Relaxed structures from a DFT study of interstitial N at the coincidence interface of C54 TiSi2(001) with Ta-terminated WC-type TaN(0001)

They can include metastable forms and reference structures, such as a clean host or a free molecule. Learned potentials proposed many of the starting structures, and made any amorphous part.

A periodic cell (N58Si84Ta76Ti42), relaxed in r2SCAN with the first 59 atoms held:
260
Lattice="11.873 4.1324 0 2.3153 12.3972 0 0.4343 0.3208 24.1686" pbc="T T T"
Si 9.677 5.184 0.043
Si 1.862 6.778 0.019
Si 11.534 9.243 0.044
Si 6.886 9.517 0.03
Si 9.254 13.651 0
Si 4.654 2.365 0.056
Si 4.646 5.151 0.074
Si 6.914 6.719 0.055
Si 11.966 6.687 0.053
Ti 7.105 4.066 0.214
Ti 4.449 7.797 0.209
Si 2.211 9.549 0.192
Ti 6.93 12.13 0.25
Si 11.642 14.684 0.176
Ti 2.358 3.856 0.275
Ti 9.185 8.05 0.252
Ti 11.47 12.011 0.262
Ti 2.332 12.211 0.251
Si 2.337 1.17 0.476
Si 9.191 10.695 0.472
N 4.454 2.196 20.539
N 1.575 2.393 20.547
N 8.96 4.377 20.502
N 6.085 4.59 20.497
N 3.201 4.788 20.518
N 10.556 6.762 20.51
N 7.686 6.989 20.485
N 4.837 7.207 20.481
N 1.982 7.398 20.511
N 12.201 9.172 20.499
N 9.325 9.377 20.541
N 6.466 9.595 20.469
N 3.54 9.807 20.475
N 8.063 11.978 20.526
N 5.159 12.203 20.525
N 12.563 14.166 20.527
N 9.671 14.342 20.477
N 14.159 16.542 20.509
N 10.945 11.767 20.552
Ta 7.452 3.585 21.884
Ta 4.952 8.907 21.865
Ta 6.556 11.261 21.943
Ta 8.157 13.649 21.947
Ta 4.6 3.892 22.011
Ta 1.677 4.059 21.974
Ta 11.893 5.793 21.985
Ta 8.993 6.063 21.969
Ta 6.201 6.26 21.992
Ta 3.402 6.442 21.974
Ta 10.73 8.451 21.969
Ta 7.803 8.623 21.984
Ta 2.095 9.028 22.011
Ta 12.369 10.837 21.98
Ta 3.634 11.432 21.972
Ta 11.091 13.462 21.982
Ta 12.641 15.888 22.016
Ta 2.965 1.464 22.104
Ta 9.436 11.041 22.095
Si 5.025 10.939 24.163
Ti 3.377 5.943 2.216
Ti 8.201 5.95 2.206
Si 8.272 3.207 2.295
Si 5.77 4.546 2.287
Si 10.561 4.531 2.312
Si 0.993 4.575 2.292
Si 5.814 7.35 2.281
Si 10.584 7.324 2.26
Si 3.315 8.682 2.298
Ti 5.744 10.075 2.285
Si 12.876 11.5 2.317
Ti 8.153 14.222 2.305
Ti 1.045 1.847 2.395
Si 3.506 3.175 2.378
Si 8.074 8.724 2.362
Ti 10.531 10.052 2.386
Si 3.442 11.478 2.374
Si 8.116 11.499 2.419
Si 5.782 12.813 2.427
Si 10.454 12.821 2.401
Ti 12.888 14.216 2.368
Si 8.167 4.579 4.427
Ti 5.818 5.946 4.436
Ti 10.585 5.955 4.432
Si 3.469 7.318 4.424
Si 8.236 7.322 4.42
Si 5.749 8.669 4.425
Si 1.057 0.428 4.479
Ti 3.464 1.829 4.521
Si 1.116 3.246 4.498
Si 5.88 3.232 4.461
Si 3.41 4.575 4.451
Si 10.522 8.655 4.482
Ti 3.412 10.06 4.456
Ti 8.162 10.077 4.491
Ti 12.931 10.079 4.452
Si 5.81 11.44 4.477
Si 10.569 11.47 4.48
Si 12.892 12.825 4.473
Si 8.126 12.861 4.5
Ti 10.535 14.247 4.472
Si 12.932 15.611 4.473
Ti 7.003 8.022 6.547
Si 2.225 2.527 6.644
Si 6.999 2.536 6.61
Ti 4.649 3.889 6.61
Ti 9.41 3.906 6.596
Si 2.303 5.253 6.614
Si 7.059 5.278 6.597
Si 11.813 5.325 6.573
Si 4.585 6.611 6.586
Si 9.351 6.611 6.568
Ti 2.254 7.992 6.58
Ti 11.752 8.03 6.626
Si 4.656 9.387 6.558
Si 9.416 9.419 6.587
Si 2.224 10.773 6.573
Si 6.965 10.796 6.589
Si 11.719 10.751 6.578
Ti 4.618 12.173 6.573
Ti 9.37 12.174 6.587
Si 11.767 13.546 6.567
Si 7.025 13.57 6.638
Si 4.67 10.752 8.639
Si 2.375 1.134 8.712
Si 4.727 5.293 8.734
Si 2.243 6.59 8.74
Si 6.976 6.673 8.676
Ti 9.41 8.015 8.686
Si 2.349 9.42 8.671
Si 7.03 9.44 8.657
Si 9.354 10.781 8.69
Ti 11.854 12.164 8.659
Si 9.417 13.549 8.682
Si 11.771 14.893 8.717
Ti 14.11 16.328 8.664
Si 4.645 2.499 8.805
Ti 7.095 3.897 8.829
Si 9.463 5.28 8.775
Si 11.739 6.659 8.793
Ti 4.658 8.025 8.75
Si 11.787 9.462 8.763
Ti 7.017 12.168 8.767
Ti 2.26 3.892 8.857
Si 8.153 8.716 10.637
Si 3.522 11.497 10.584
Si 10.719 12.962 10.667
Ti 1.223 1.818 10.818
Ti 3.515 5.788 10.829
Ti 8.075 6.034 10.795
Ti 5.827 10.097 10.819
Ti 10.448 10.128 10.846
Ti 13.087 14.293 10.799
Ti 8.411 14.398 10.847
Si 13.27 11.616 10.906
Si 3.499 3.121 11.006
Si 8.566 3.156 11.034
Si 5.861 4.625 11.019
Si 10.842 4.635 11.02
Si 10.445 7.197 11.016
Si 5.822 7.496 11.009
Si 5.845 12.729 11.036
Si 3.532 8.66 11.05
Si 12.683 8.899 11.056
Si 8.068 11.658 11.107
N 10.809 11.738 12.054
Ta 3.65 11.465 13.136
Ta 2.962 1.506 13.248
Ta 4.594 3.87 13.248
Ta 6.181 6.222 13.229
Ta 7.783 8.618 13.162
Ta 12.292 10.794 13.222
Ta 10.982 13.446 13.229
Ta 12.594 15.799 13.249
Ta 7.387 3.667 13.269
Ta 1.781 4.038 13.288
Ta 11.934 5.798 13.279
Ta 9.117 6.051 13.271
Ta 10.747 8.42 13.272
Ta 4.93 8.854 13.289
Ta 2.021 9.047 13.255
Ta 9.377 11.02 13.345
Ta 6.497 11.246 13.316
Ta 8.108 13.582 13.35
Ta 3.29 6.507 13.357
N 1.574 2.392 14.743
N 8.937 4.364 14.728
N 6.062 4.592 14.746
N 7.699 6.974 14.697
N 12.221 9.14 14.732
N 9.306 9.349 14.724
N 6.426 9.578 14.725
N 3.531 9.811 14.709
N 10.914 11.767 14.74
N 5.135 12.202 14.719
N 12.514 14.144 14.712
N 9.639 14.367 14.733
N 14.139 16.529 14.7
N 4.451 2.202 14.756
N 3.209 4.812 14.759
N 10.579 6.774 14.751
N 4.824 7.188 14.75
N 1.898 7.412 14.756
N 8.029 11.948 14.79
Ta 3.652 11.47 16.147
Ta 2.954 1.464 16.18
Ta 7.455 3.638 16.166
Ta 4.573 3.857 16.183
Ta 1.699 4.074 16.182
Ta 11.951 5.812 16.173
Ta 9.073 6.034 16.164
Ta 6.197 6.254 16.164
Ta 3.31 6.47 16.185
Ta 10.694 8.425 16.173
Ta 7.813 8.639 16.153
Ta 4.925 8.862 16.163
Ta 2.038 9.08 16.164
Ta 12.304 10.817 16.174
Ta 9.42 11.027 16.197
Ta 6.535 11.249 16.182
Ta 11.033 13.425 16.171
Ta 8.152 13.642 16.19
Ta 12.645 15.818 16.16
N 4.455 2.189 17.638
N 1.58 2.404 17.635
N 8.96 4.365 17.613
N 6.077 4.583 17.619
N 3.198 4.798 17.633
N 10.575 6.759 17.622
N 7.697 6.979 17.612
N 4.817 7.194 17.614
N 1.932 7.413 17.626
N 12.193 9.151 17.628
N 9.313 9.367 17.628
N 6.433 9.586 17.612
N 3.542 9.809 17.606
N 10.928 11.759 17.631
N 8.045 11.974 17.637
N 5.154 12.2 17.624
N 12.54 14.154 17.62
N 9.659 14.366 17.624
N 14.151 16.543 17.615
Ta 4.936 8.866 19.046
Ta 2.959 1.465 19.1
Ta 7.463 3.638 19.057
Ta 4.579 3.855 19.082
Ta 1.699 4.073 19.084
Ta 11.952 5.817 19.079
Ta 9.078 6.036 19.066
Ta 6.197 6.252 19.06
Ta 3.323 6.464 19.073
Ta 10.695 8.43 19.078
Ta 7.82 8.651 19.062
Ta 2.054 9.081 19.071
Ta 12.316 10.82 19.08
Ta 9.438 11.036 19.101
Ta 6.55 11.258 19.07
Ta 3.663 11.476 19.064
Ta 11.049 13.423 19.076
Ta 8.162 13.642 19.078
Ta 12.658 15.819 19.072

A periodic cell (N58Si84Ta76Ti42), relaxed in r2SCAN with the first 59 atoms held:
260
Lattice="11.873 4.1324 0 2.3153 12.3972 0 0.4343 0.3208 24.1686" pbc="T T T"
Si 9.677 5.184 0.043
Si 1.862 6.778 0.019
Si 11.534 9.243 0.044
Si 6.886 9.517 0.03
Si 9.254 13.651 0
Si 4.654 2.365 0.056
Si 4.646 5.151 0.074
Si 6.914 6.719 0.055
Si 11.966 6.687 0.053
Ti 7.105 4.066 0.214
Ti 4.449 7.797 0.209
Si 2.211 9.549 0.192
Ti 6.93 12.13 0.25
Si 11.642 14.684 0.176
Ti 2.358 3.856 0.275
Ti 9.185 8.05 0.252
Ti 11.47 12.011 0.262
Ti 2.332 12.211 0.251
Si 2.337 1.17 0.476
Si 9.191 10.695 0.472
N 4.454 2.196 20.539
N 1.575 2.393 20.547
N 8.96 4.377 20.502
N 6.085 4.59 20.497
N 3.201 4.788 20.518
N 10.556 6.762 20.51
N 7.686 6.989 20.485
N 4.837 7.207 20.481
N 1.982 7.398 20.511
N 12.201 9.172 20.499
N 9.325 9.377 20.541
N 6.466 9.595 20.469
N 3.54 9.807 20.475
N 8.063 11.978 20.526
N 5.159 12.203 20.525
N 12.563 14.166 20.527
N 9.671 14.342 20.477
N 14.159 16.542 20.509
N 10.945 11.767 20.552
Ta 7.452 3.585 21.884
Ta 4.952 8.907 21.865
Ta 6.556 11.261 21.943
Ta 8.157 13.649 21.947
Ta 4.6 3.892 22.011
Ta 1.677 4.059 21.974
Ta 11.893 5.793 21.985
Ta 8.993 6.063 21.969
Ta 6.201 6.26 21.992
Ta 3.402 6.442 21.974
Ta 10.73 8.451 21.969
Ta 7.803 8.623 21.984
Ta 2.095 9.028 22.011
Ta 12.369 10.837 21.98
Ta 3.634 11.432 21.972
Ta 11.091 13.462 21.982
Ta 12.641 15.888 22.016
Ta 2.965 1.464 22.104
Ta 9.436 11.041 22.095
Si 5.025 10.939 24.163
Ti 3.36 5.922 2.216
Ti 8.182 5.929 2.202
Si 8.249 3.183 2.299
Si 5.749 4.52 2.284
Si 10.543 4.509 2.307
Si 0.975 4.554 2.294
Si 5.795 7.325 2.278
Si 10.566 7.303 2.264
Si 3.293 8.66 2.295
Ti 5.724 10.053 2.28
Si 12.858 11.475 2.32
Ti 8.132 14.199 2.309
Ti 1.027 1.826 2.395
Si 3.486 3.156 2.384
Si 8.055 8.701 2.357
Ti 10.512 10.031 2.391
Si 3.424 11.457 2.374
Si 8.099 11.474 2.421
Si 5.763 12.79 2.425
Si 10.434 12.797 2.403
Ti 12.866 14.191 2.366
Si 8.122 4.551 4.416
Ti 5.771 5.919 4.431
Ti 10.545 5.924 4.434
Si 3.425 7.291 4.424
Si 8.195 7.296 4.41
Si 5.712 8.642 4.413
Si 1.016 0.401 4.477
Ti 3.422 1.801 4.52
Si 1.074 3.221 4.505
Si 5.838 3.206 4.471
Si 3.362 4.55 4.457
Si 10.486 8.626 4.486
Ti 3.372 10.034 4.452
Ti 8.122 10.045 4.49
Ti 12.887 10.054 4.463
Si 5.772 11.41 4.472
Si 10.522 11.444 4.493
Si 8.089 12.832 4.506
Si 12.848 12.8 4.475
Ti 10.492 14.222 4.477
Si 12.894 15.581 4.467
Ti 6.949 7.975 6.53
Si 4.596 9.315 6.533
Si 2.173 2.487 6.643
Si 6.943 2.486 6.627
Ti 4.591 3.853 6.622
Ti 9.353 3.854 6.574
Si 2.244 5.228 6.632
Si 7.002 5.236 6.585
Si 11.764 5.278 6.584
Si 4.53 6.567 6.585
Si 9.288 6.553 6.564
Ti 2.195 7.953 6.581
Ti 11.695 7.98 6.641
Si 9.359 9.372 6.583
Si 2.17 10.732 6.565
Si 11.671 10.722 6.594
Si 6.92 10.757 6.585
Ti 4.575 12.13 6.562
Ti 9.319 12.143 6.609
Si 6.981 13.531 6.634
Si 11.713 13.505 6.577
Si 6.869 6.616 8.649
Si 6.957 9.371 8.641
Si 4.645 10.667 8.585
Si 2.34 1.08 8.695
Si 9.395 5.228 8.723
Ti 9.348 7.947 8.677
Si 2.259 9.375 8.659
Si 9.269 10.711 8.678
Ti 11.701 12.124 8.697
Si 11.722 14.855 8.713
Ti 14.065 16.267 8.686
Si 4.597 2.452 8.797
Ti 6.991 3.875 8.815
Si 4.619 5.261 8.764
Si 2.118 6.594 8.765
Si 11.675 6.593 8.818
Ti 4.562 7.973 8.755
Si 11.698 9.414 8.765
Ti 6.981 12.119 8.773
Si 9.402 13.519 8.765
Ti 2.203 3.855 8.853
Si 3.639 11.414 10.542
Si 8.026 8.58 10.606
Ti 1.252 1.811 10.803
Ti 8.003 5.895 10.803
Ti 10.289 9.919 10.824
Ti 5.787 10.042 10.813
Ti 13.054 14.264 10.786
Si 8.46 3.027 10.942
Ti 3.274 5.715 10.858
Si 12.911 11.613 10.891
Si 10.452 12.568 10.9
Ti 8.304 14.408 10.865
Si 3.513 3.084 10.998
Si 5.703 4.638 10.995
Si 10.345 7.183 11.032
Si 5.665 7.422 11.027
Si 5.832 12.694 11.037
Si 11.275 4.369 11.149
Si 3.417 8.572 11.058
Si 12.548 8.808 11.07
Si 8.082 11.576 11.09
N 8.817 4.452 12.012
Ta 3.658 11.483 13.122
Ta 2.99 1.508 13.243
Ta 7.821 8.655 13.152
Ta 12.348 10.764 13.235
Ta 11.017 13.485 13.211
Ta 7.368 3.672 13.287
Ta 4.574 3.873 13.258
Ta 1.786 4.059 13.283
Ta 11.95 5.832 13.271
Ta 9.093 6.072 13.297
Ta 6.147 6.25 13.257
Ta 10.749 8.459 13.275
Ta 4.938 8.879 13.293
Ta 2.012 9.038 13.259
Ta 9.475 11.067 13.274
Ta 6.541 11.251 13.304
Ta 12.58 15.813 13.269
Ta 3.331 6.515 13.375
Ta 8.14 13.579 13.359
N 1.587 2.401 14.736
N 7.703 6.995 14.706
N 12.237 9.14 14.745
N 9.327 9.379 14.701
N 6.444 9.59 14.718
N 3.542 9.819 14.704
N 10.947 11.77 14.721
N 5.151 12.207 14.702
N 12.539 14.15 14.725
N 9.652 14.378 14.738
N 14.14 16.538 14.687
N 4.464 2.199 14.753
N 8.938 4.378 14.752
N 6.064 4.594 14.757
N 3.216 4.818 14.771
N 10.579 6.782 14.753
N 4.841 7.209 14.769
N 1.922 7.416 14.764
N 8.056 11.948 14.773
Ta 7.825 8.652 16.149
Ta 3.661 11.479 16.138
Ta 2.963 1.466 16.177
Ta 7.46 3.644 16.177
Ta 4.581 3.86 16.189
Ta 1.708 4.073 16.185
Ta 11.957 5.818 16.167
Ta 9.081 6.046 16.174
Ta 6.207 6.263 16.172
Ta 3.323 6.476 16.195
Ta 10.704 8.432 16.173
Ta 4.938 8.874 16.165
Ta 2.052 9.089 16.167
Ta 12.315 10.824 16.176
Ta 9.438 11.035 16.178
Ta 6.549 11.257 16.173
Ta 11.047 13.43 16.163
Ta 8.163 13.645 16.19
Ta 12.654 15.826 16.165
N 4.461 2.19 17.637
N 1.585 2.405 17.634
N 8.965 4.37 17.618
N 6.082 4.588 17.625
N 3.203 4.801 17.637
N 10.582 6.764 17.625
N 7.702 6.988 17.617
N 4.825 7.202 17.62
N 1.94 7.418 17.629
N 12.201 9.155 17.629
N 9.321 9.376 17.623
N 6.442 9.594 17.61
N 3.551 9.817 17.606
N 10.936 11.764 17.627
N 8.055 11.977 17.63
N 5.161 12.203 17.619
N 12.547 14.157 17.62
N 9.668 14.368 17.625
N 14.159 16.548 17.614
Ta 4.941 8.87 19.047
Ta 2.963 1.466 19.099
Ta 7.466 3.64 19.059
Ta 4.582 3.856 19.084
Ta 1.702 4.074 19.085
Ta 11.955 5.819 19.078
Ta 9.081 6.039 19.068
Ta 6.201 6.255 19.063
Ta 3.326 6.467 19.076
Ta 10.698 8.434 19.077
Ta 7.825 8.656 19.061
Ta 2.058 9.084 19.071
Ta 12.32 10.822 19.08
Ta 9.442 11.039 19.097
Ta 6.554 11.261 19.067
Ta 3.667 11.478 19.061
Ta 11.053 13.425 19.075
Ta 8.166 13.643 19.077
Ta 12.661 15.822 19.073

A periodic cell (N58Si84Ta76Ti42), relaxed in r2SCAN with the first 59 atoms held:
260
Lattice="11.873 4.1324 0 2.3153 12.3972 0 0.4343 0.3208 24.1686" pbc="T T T"
Si 9.677 5.184 0.043
Si 1.862 6.778 0.019
Si 11.534 9.243 0.044
Si 6.886 9.517 0.03
Si 9.254 13.651 0
Si 4.654 2.365 0.056
Si 4.646 5.151 0.074
Si 6.914 6.719 0.055
Si 11.966 6.687 0.053
Ti 7.105 4.066 0.214
Ti 4.449 7.797 0.209
Si 2.211 9.549 0.192
Ti 6.93 12.13 0.25
Si 11.642 14.684 0.176
Ti 2.358 3.856 0.275
Ti 9.185 8.05 0.252
Ti 11.47 12.011 0.262
Ti 2.332 12.211 0.251
Si 2.337 1.17 0.476
Si 9.191 10.695 0.472
N 4.454 2.196 20.539
N 1.575 2.393 20.547
N 8.96 4.377 20.502
N 6.085 4.59 20.497
N 3.201 4.788 20.518
N 10.556 6.762 20.51
N 7.686 6.989 20.485
N 4.837 7.207 20.481
N 1.982 7.398 20.511
N 12.201 9.172 20.499
N 9.325 9.377 20.541
N 6.466 9.595 20.469
N 3.54 9.807 20.475
N 8.063 11.978 20.526
N 5.159 12.203 20.525
N 12.563 14.166 20.527
N 9.671 14.342 20.477
N 14.159 16.542 20.509
N 10.945 11.767 20.552
Ta 7.452 3.585 21.884
Ta 4.952 8.907 21.865
Ta 6.556 11.261 21.943
Ta 8.157 13.649 21.947
Ta 4.6 3.892 22.011
Ta 1.677 4.059 21.974
Ta 11.893 5.793 21.985
Ta 8.993 6.063 21.969
Ta 6.201 6.26 21.992
Ta 3.402 6.442 21.974
Ta 10.73 8.451 21.969
Ta 7.803 8.623 21.984
Ta 2.095 9.028 22.011
Ta 12.369 10.837 21.98
Ta 3.634 11.432 21.972
Ta 11.091 13.462 21.982
Ta 12.641 15.888 22.016
Ta 2.965 1.464 22.104
Ta 9.436 11.041 22.095
Si 5.025 10.939 24.163
Ti 3.346 5.911 2.215
Ti 8.169 5.917 2.207
Si 8.234 3.174 2.302
Si 0.961 4.541 2.291
Si 5.734 4.509 2.284
Si 10.525 4.497 2.308
Si 5.781 7.315 2.286
Si 10.552 7.292 2.27
Si 3.278 8.65 2.294
Ti 5.707 10.041 2.286
Si 12.843 11.463 2.321
Ti 8.115 14.188 2.311
Ti 1.012 1.811 2.397
Si 3.47 3.143 2.388
Si 8.041 8.691 2.356
Ti 10.497 10.019 2.391
Si 3.405 11.445 2.384
Si 8.084 11.462 2.422
Si 5.747 12.777 2.428
Si 10.418 12.786 2.399
Ti 12.85 14.181 2.367
Si 8.088 4.537 4.424
Ti 5.74 5.903 4.44
Ti 10.511 5.91 4.436
Si 3.393 7.275 4.423
Si 8.153 7.283 4.416
Si 5.669 8.629 4.426
Si 0.982 0.386 4.487
Ti 3.386 1.788 4.528
Si 1.04 3.204 4.505
Si 5.803 3.191 4.476
Si 3.329 4.536 4.454
Si 10.445 8.617 4.482
Ti 3.331 10.02 4.458
Ti 8.08 10.037 4.492
Ti 12.85 10.039 4.462
Si 5.728 11.4 4.484
Si 10.48 11.43 4.491
Si 8.045 12.816 4.507
Si 12.807 12.788 4.47
Ti 10.45 14.207 4.477
Si 12.855 15.569 4.474
Si 9.25 6.554 6.548
Ti 6.899 7.951 6.543
Si 6.89 2.459 6.634
Ti 4.543 3.825 6.621
Ti 9.312 3.842 6.591
Si 2.196 5.194 6.626
Si 6.959 5.205 6.602
Si 11.719 5.257 6.598
Si 4.484 6.541 6.585
Ti 2.151 7.929 6.568
Ti 11.652 7.969 6.625
Si 4.549 9.318 6.558
Si 9.309 9.364 6.583
Si 2.11 10.705 6.575
Si 6.869 10.738 6.597
Si 11.626 10.707 6.589
Ti 4.514 12.099 6.588
Ti 9.27 12.124 6.606
Si 6.931 13.501 6.646
Si 11.666 13.485 6.574
Si 2.122 2.461 6.653
Si 2.195 9.332 8.648
Si 6.869 9.36 8.642
Si 2.255 1.062 8.718
Si 9.323 5.22 8.746
Si 2.08 6.559 8.74
Si 6.827 6.587 8.68
Ti 4.512 7.934 8.735
Ti 9.293 7.943 8.661
Si 4.494 10.647 8.665
Si 9.194 10.707 8.687
Ti 11.631 12.1 8.691
Si 11.598 14.822 8.701
Ti 13.983 16.253 8.691
Si 4.525 2.426 8.795
Ti 6.947 3.839 8.844
Si 4.585 5.233 8.765
Si 11.629 6.594 8.796
Si 11.636 9.393 8.756
Ti 6.878 12.093 8.79
Si 9.33 13.492 8.782
Ti 2.132 3.827 8.864
Si 7.999 8.612 10.586
Si 3.38 11.443 10.674
Ti 12.905 14.185 10.746
Ti 1.12 1.705 10.815
Ti 3.206 5.662 10.847
Ti 7.991 5.949 10.796
Ti 10.259 9.932 10.818
Ti 5.694 10.027 10.83
Si 10.556 4.805 10.95
Si 12.888 11.562 10.851
Si 10.412 12.587 10.907
Ti 8.177 14.363 10.869
Si 3.428 3.031 11.01
Si 8.431 3.096 10.998
Si 5.713 4.626 11.01
Si 10.285 7.245 11.027
Si 5.783 7.434 11.013
Si 3.473 8.321 11.062
Si 12.519 8.839 11.072
Si 8.036 11.545 11.075
Si 5.691 12.628 11.063
N 2.274 10.767 12.075
Ta 7.824 8.656 13.14
Ta 2.043 9.001 13.216
Ta 12.351 10.766 13.236
Ta 3.795 11.553 13.191
Ta 11.033 13.508 13.214
Ta 12.585 15.841 13.192
Ta 3.015 1.526 13.261
Ta 7.379 3.674 13.274
Ta 4.586 3.866 13.252
Ta 1.777 4.049 13.275
Ta 11.933 5.828 13.28
Ta 9.107 6.069 13.275
Ta 6.194 6.225 13.254
Ta 10.748 8.458 13.271
Ta 4.948 8.86 13.281
Ta 9.48 11.085 13.263
Ta 6.581 11.262 13.313
Ta 3.337 6.5 13.37
Ta 8.17 13.602 13.379
N 1.595 2.405 14.74
N 8.944 4.383 14.734
N 10.584 6.787 14.747
N 7.709 6.991 14.697
N 12.242 9.139 14.742
N 9.333 9.385 14.695
N 6.458 9.591 14.71
N 3.56 9.826 14.695
N 10.958 11.777 14.713
N 12.561 14.158 14.697
N 9.674 14.389 14.745
N 14.166 16.546 14.683
N 4.485 2.203 14.769
N 6.069 4.599 14.756
N 3.22 4.81 14.765
N 4.85 7.204 14.758
N 1.936 7.404 14.772
N 8.074 11.959 14.784
N 5.201 12.225 14.757
Ta 7.833 8.652 16.143
Ta 3.675 11.481 16.146
Ta 12.666 15.829 16.142
Ta 2.978 1.472 16.189
Ta 7.474 3.651 16.17
Ta 4.59 3.864 16.189
Ta 1.714 4.074 16.185
Ta 11.966 5.82 16.168
Ta 9.086 6.044 16.164
Ta 6.212 6.266 16.169
Ta 3.328 6.475 16.192
Ta 10.709 8.434 16.171
Ta 4.947 8.874 16.158
Ta 2.064 9.09 16.152
Ta 12.325 10.825 16.174
Ta 9.45 11.037 16.177
Ta 6.566 11.26 16.183
Ta 11.062 13.434 16.158
Ta 8.178 13.65 16.198
N 4.47 2.194 17.643
N 1.59 2.408 17.637
N 8.974 4.371 17.61
N 6.089 4.59 17.623
N 3.209 4.802 17.637
N 10.586 6.764 17.621
N 7.709 6.988 17.613
N 4.83 7.203 17.617
N 1.946 7.42 17.625
N 12.205 9.156 17.628
N 9.326 9.377 17.62
N 6.45 9.592 17.61
N 3.557 9.816 17.601
N 10.944 11.766 17.626
N 8.065 11.978 17.635
N 5.172 12.205 17.626
N 12.557 14.161 17.609
N 9.679 14.372 17.625
N 14.163 16.549 17.609
Ta 4.944 8.87 19.045
Ta 2.966 1.468 19.103
Ta 7.471 3.641 19.058
Ta 4.586 3.857 19.085
Ta 1.705 4.076 19.085
Ta 11.957 5.819 19.077
Ta 9.084 6.039 19.065
Ta 6.204 6.256 19.061
Ta 3.329 6.468 19.075
Ta 10.701 8.434 19.076
Ta 7.828 8.656 19.059
Ta 2.061 9.085 19.067
Ta 12.323 10.823 19.079
Ta 9.447 11.04 19.096
Ta 6.559 11.261 19.071
Ta 3.67 11.479 19.062
Ta 11.059 13.427 19.072
Ta 8.172 13.644 19.079
Ta 12.665 15.822 19.067
